Relaxed structures from a DFT study of these cases:
- the Si-C pair (Si on Cu's site and interstitial C) in Cu (Fm-3m); 108-site supercell
- Si on Cu's site in Cu (Fm-3m); 108-site supercell
- interstitial C in Cu (Fm-3m); 108-site supercell

They can include metastable forms, forms that only their symmetry keeps from distorting, and reference structures, such as a clean host or a free molecule. Many lattices were held, and may come from another functional. Learned potentials proposed many of the starting structures, and made any amorphous part.

A supercell with Si in place of Cu and interstitial C (1 C, 107 Cu and 1 Si atoms), relaxed in r2SCAN:
109
Lattice="0 0 10.7158 10.7158 0 0 0 10.7158 0" pbc="T T T"
C 7.144 0 1.543
Cu 1.786 0 1.791
Cu 5.22 0 1.837
Cu 9.067 0 1.837
Cu 0.027 1.81 1.786
Cu 3.545 1.81 1.786
Cu 7.144 1.924 1.837
Cu 1.786 3.587 1.784
Cu 5.334 3.599 1.786
Cu 8.954 3.599 1.786
Cu 0.015 5.358 1.784
Cu 3.557 5.358 1.784
Cu 7.144 5.358 1.791
Cu 1.786 7.129 1.784
Cu 5.334 7.117 1.786
Cu 8.954 7.117 1.786
Cu 7.144 8.792 1.837
Cu 0.027 8.906 1.786
Cu 3.545 8.906 1.786
Cu 0.045 0 3.603
Cu 3.527 0 3.603
Cu 7.144 0 3.572
Cu 1.786 1.806 3.585
Cu 5.323 1.821 3.596
Cu 8.965 1.821 3.596
Cu 0.016 3.588 3.578
Cu 3.556 3.588 3.578
Cu 7.144 3.617 3.603
Cu 1.786 5.358 3.579
Cu 5.338 5.358 3.585
Cu 8.95 5.358 3.585
Cu 0.016 7.128 3.578
Cu 3.556 7.128 3.578
Cu 7.144 7.099 3.603
Cu 1.786 8.91 3.585
Cu 5.323 8.895 3.596
Cu 8.965 8.895 3.596
Cu 5.349 0 5.346
Cu 8.938 0 5.346
Cu 7.144 1.794 5.346
Cu 7.144 8.921 5.346
Cu 1.786 0 5.38
Cu 0.014 1.798 5.365
Cu 3.558 1.798 5.365
Cu 1.786 3.583 5.369
Cu 5.346 3.586 5.365
Cu 8.942 3.586 5.365
Cu 0.011 5.358 5.369
Cu 3.561 5.358 5.369
Cu 7.144 5.358 5.38
Cu 1.786 7.133 5.369
Cu 5.346 7.129 5.365
Cu 8.942 7.129 5.365
Cu 0.014 8.918 5.365
Cu 3.558 8.918 5.365
Cu 0.001 0 7.132
Cu 3.571 0 7.132
Cu 7.144 0 7.097
Cu 1.786 1.794 7.143
Cu 5.348 1.796 7.129
Cu 8.94 1.796 7.129
Cu 0.008 3.58 7.146
Cu 3.564 3.58 7.146
Cu 7.144 3.573 7.132
Cu 1.786 5.358 7.147
Cu 5.35 5.358 7.143
Cu 8.938 5.358 7.143
Cu 0.008 7.136 7.146
Cu 3.564 7.136 7.146
Cu 7.144 7.143 7.132
Cu 1.786 8.922 7.143
Cu 5.348 8.92 7.129
Cu 8.94 8.92 7.129
Cu 1.786 0 8.907
Cu 5.324 0 8.902
Cu 8.963 0 8.902
Cu 0.009 1.796 8.92
Cu 3.563 1.796 8.92
Cu 7.144 1.819 8.902
Cu 1.786 3.58 8.924
Cu 5.348 3.581 8.92
Cu 8.94 3.581 8.92
Cu 0.008 5.358 8.924
Cu 3.564 5.358 8.924
Cu 7.144 5.358 8.907
Cu 1.786 7.136 8.924
Cu 5.348 7.135 8.92
Cu 8.94 7.135 8.92
Cu 0.009 8.92 8.92
Cu 3.563 8.92 8.92
Cu 7.144 8.896 8.902
Si 7.144 0 10.421
Cu 0.04 0 10.703
Cu 3.532 0 10.703
Cu 1.786 1.804 10.705
Cu 5.348 1.796 10.7
Cu 8.939 1.796 10.7
Cu 0.007 3.579 10.708
Cu 3.565 3.579 10.708
Cu 7.144 3.612 10.703
Cu 1.786 5.358 10.706
Cu 5.34 5.358 10.705
Cu 8.948 5.358 10.705
Cu 0.007 7.137 10.708
Cu 3.565 7.137 10.708
Cu 7.144 7.104 10.703
Cu 1.786 8.912 10.705
Cu 5.348 8.92 10.7
Cu 8.939 8.92 10.7

A supercell with Si in place of Cu and interstitial C (1 C, 107 Cu and 1 Si atoms), relaxed in r2SCAN:
109
Lattice="0 0 10.7158 10.7158 0 0 0 10.7158 0" pbc="T T T"
Cu 1.822 0.025 1.794
Cu 5.343 0.02 1.777
Cu 8.911 0.091 1.767
Cu 0.014 1.805 1.787
Cu 3.576 1.799 1.788
Cu 7.124 1.801 1.777
Cu 1.798 3.57 1.79
Cu 5.344 3.568 1.788
Cu 8.93 3.57 1.786
Cu 0.026 5.325 1.786
Cu 3.574 5.346 1.79
Cu 7.119 5.322 1.794
Cu 8.924 6.992 1.78
Cu 1.818 7.118 1.786
Cu 5.339 7.13 1.787
Cu 0.152 8.936 1.78
Cu 3.574 8.93 1.786
Cu 7.053 8.949 1.767
C 8.983 8.877 1.839
Cu 0.02 0.021 3.592
Cu 3.577 0.014 3.583
Cu 7.122 0.021 3.618
Cu 1.794 1.795 3.581
Cu 5.348 1.796 3.579
Cu 8.931 1.805 3.586
Cu 0.014 3.571 3.586
Cu 3.569 3.575 3.583
Cu 7.13 3.567 3.583
Cu 8.93 5.325 3.598
Cu 1.792 5.352 3.579
Cu 5.349 5.35 3.581
Cu 0.017 7.126 3.589
Cu 3.573 7.13 3.586
Cu 7.123 7.124 3.592
Cu 1.818 8.93 3.598
Cu 5.339 8.929 3.586
Cu 8.924 8.936 3.724
Cu 1.795 0.005 5.367
Cu 5.339 0.008 5.368
Cu 8.938 0.025 5.394
Cu 0.009 1.795 5.365
Cu 3.567 1.796 5.364
Cu 7.136 1.805 5.368
Cu 1.791 3.576 5.363
Cu 5.348 3.577 5.364
Cu 8.934 3.57 5.37
Cu 7.138 5.349 5.367
Cu 0.007 5.352 5.364
Cu 3.568 5.353 5.363
Cu 1.792 7.137 5.364
Cu 5.349 7.135 5.365
Cu 8.93 7.118 5.39
Cu 0.026 8.93 5.39
Cu 3.574 8.926 5.37
Cu 7.119 8.922 5.394
Cu 0.011 0.014 7.149
Cu 3.569 0.007 7.141
Cu 7.128 0.016 7.122
Cu 1.792 1.796 7.139
Cu 5.343 1.801 7.139
Cu 8.932 1.799 7.148
Cu 0.011 3.575 7.141
Cu 3.566 3.578 7.138
Cu 7.137 3.575 7.141
Cu 8.934 5.346 7.146
Cu 1.791 5.353 7.14
Cu 5.348 5.352 7.139
Cu 0.014 7.13 7.145
Cu 3.569 7.133 7.141
Cu 7.13 7.133 7.149
Cu 1.798 8.926 7.146
Cu 5.344 8.928 7.148
Cu 8.93 8.93 7.146
Cu 1.796 0.008 8.911
Cu 5.341 0.015 8.913
Cu 8.921 0.02 8.915
Cu 0.007 1.796 8.92
Cu 3.567 1.801 8.915
Cu 7.129 1.803 8.913
Cu 1.792 3.577 8.92
Cu 5.343 3.576 8.915
Cu 8.932 3.568 8.916
Cu 7.136 5.348 8.911
Cu 0.009 5.35 8.921
Cu 3.567 5.352 8.92
Cu 1.794 7.135 8.921
Cu 5.348 7.137 8.92
Cu 8.931 7.13 8.911
Cu 0.014 8.929 8.911
Cu 3.576 8.928 8.916
Cu 7.124 8.939 8.915
Cu 8.911 8.949 10.625
Cu 0.046 0.021 10.694
Cu 3.55 0.016 10.7
Si 7.084 0.059 10.656
Cu 1.796 1.805 10.707
Cu 5.341 1.803 10.701
Cu 8.921 1.801 10.695
Cu 0.011 3.567 10.702
Cu 3.569 3.575 10.708
Cu 7.128 3.594 10.7
Cu 1.795 5.349 10.71
Cu 5.339 5.348 10.707
Cu 8.938 5.322 10.691
Cu 0.02 7.124 10.695
Cu 3.577 7.133 10.702
Cu 7.122 7.097 10.694
Cu 1.822 8.922 10.691
Cu 5.343 8.939 10.695

A supercell with Si in place of Cu and interstitial C (1 C, 107 Cu and 1 Si atoms), relaxed in r2SCAN:
109
Lattice="0 0 10.7158 10.7158 0 0 0 10.7158 0" pbc="T T T"
Si 7.173 0 0.026
Cu 10.713 0 0.022
Cu 1.759 1.82 0.025
Cu 5.383 1.805 0.024
Cu 8.928 1.793 0.013
Cu 3.571 3.598 0.022
Cu 7.154 3.602 0.007
Cu 10.704 3.581 0.008
Cu 1.772 5.358 0.013
Cu 5.363 5.358 0.013
Cu 8.939 5.358 0.007
Cu 3.571 7.118 0.022
Cu 7.154 7.113 0.007
Cu 10.704 7.135 0.008
Cu 1.759 8.896 0.025
Cu 5.383 8.911 0.024
Cu 8.928 8.923 0.013
Cu 3.545 0 0.117
Cu 1.762 0 1.821
Cu 5.381 0 1.807
Cu 8.924 0 1.79
Cu 3.571 1.809 1.812
Cu 7.153 1.79 1.789
Cu 10.707 1.799 1.8
Cu 1.779 3.585 1.798
Cu 5.363 3.581 1.796
Cu 8.933 3.58 1.796
Cu 3.569 5.358 1.8
Cu 7.152 5.358 1.803
Cu 10.711 5.358 1.797
Cu 1.779 7.131 1.798
Cu 5.363 7.135 1.796
Cu 8.933 7.136 1.796
Cu 3.571 8.907 1.812
Cu 7.153 8.926 1.789
Cu 10.707 8.917 1.8
Cu 3.573 0 3.569
Cu 7.157 0 3.592
Cu 10.7 0 3.569
Cu 1.774 1.802 3.576
Cu 5.37 1.801 3.569
Cu 8.932 1.796 3.571
Cu 3.57 3.585 3.574
Cu 7.152 3.578 3.57
Cu 10.712 3.582 3.577
Cu 1.779 5.358 3.577
Cu 5.365 5.358 3.573
Cu 8.933 5.358 3.576
Cu 3.57 7.131 3.574
Cu 7.152 7.138 3.57
Cu 10.712 7.134 3.577
Cu 1.774 8.914 3.576
Cu 5.37 8.915 3.569
Cu 8.932 8.92 3.571
Cu 1.763 0 5.328
Cu 5.371 0 5.328
Cu 8.937 0 5.346
Cu 3.572 1.807 5.331
Cu 7.152 1.802 5.348
Cu 10.71 1.794 5.349
Cu 5.363 3.582 5.348
Cu 8.932 3.581 5.35
Cu 3.572 5.358 5.346
Cu 7.151 5.358 5.35
Cu 5.363 7.134 5.348
Cu 8.932 7.135 5.35
Cu 3.572 8.909 5.331
Cu 7.152 8.914 5.348
Cu 10.71 8.922 5.349
Cu 1.782 3.581 5.35
Cu 10.712 5.358 5.351
Cu 1.782 7.135 5.35
Cu 3.569 0 7.02
Cu 7.167 0 7.106
Cu 10.688 0 7.125
Cu 1.765 1.81 7.121
Cu 5.379 1.809 7.125
Cu 8.932 1.802 7.13
Cu 3.571 3.597 7.121
Cu 7.151 3.58 7.137
Cu 10.712 3.583 7.133
Cu 1.775 5.358 7.128
Cu 5.369 5.358 7.127
Cu 8.932 5.358 7.131
Cu 3.571 7.119 7.121
Cu 7.151 7.136 7.137
Cu 10.712 7.133 7.133
Cu 1.765 8.906 7.121
Cu 5.379 8.907 7.125
Cu 8.932 8.914 7.13
Cu 1.662 0 8.927
C 3.566 0 8.921
Cu 8.932 0 8.935
Cu 7.172 1.804 8.933
Cu 10.688 1.808 8.926
Cu 3.575 1.907 8.934
Cu 1.765 3.599 8.927
Cu 5.378 3.599 8.929
Cu 8.932 3.583 8.926
Cu 3.569 5.358 8.927
Cu 7.157 5.358 8.919
Cu 10.707 5.358 8.926
Cu 1.765 7.117 8.927
Cu 5.378 7.117 8.929
Cu 8.932 7.133 8.926
Cu 3.575 8.809 8.934
Cu 7.172 8.912 8.933
Cu 10.688 8.908 8.926
Cu 5.484 0 8.953
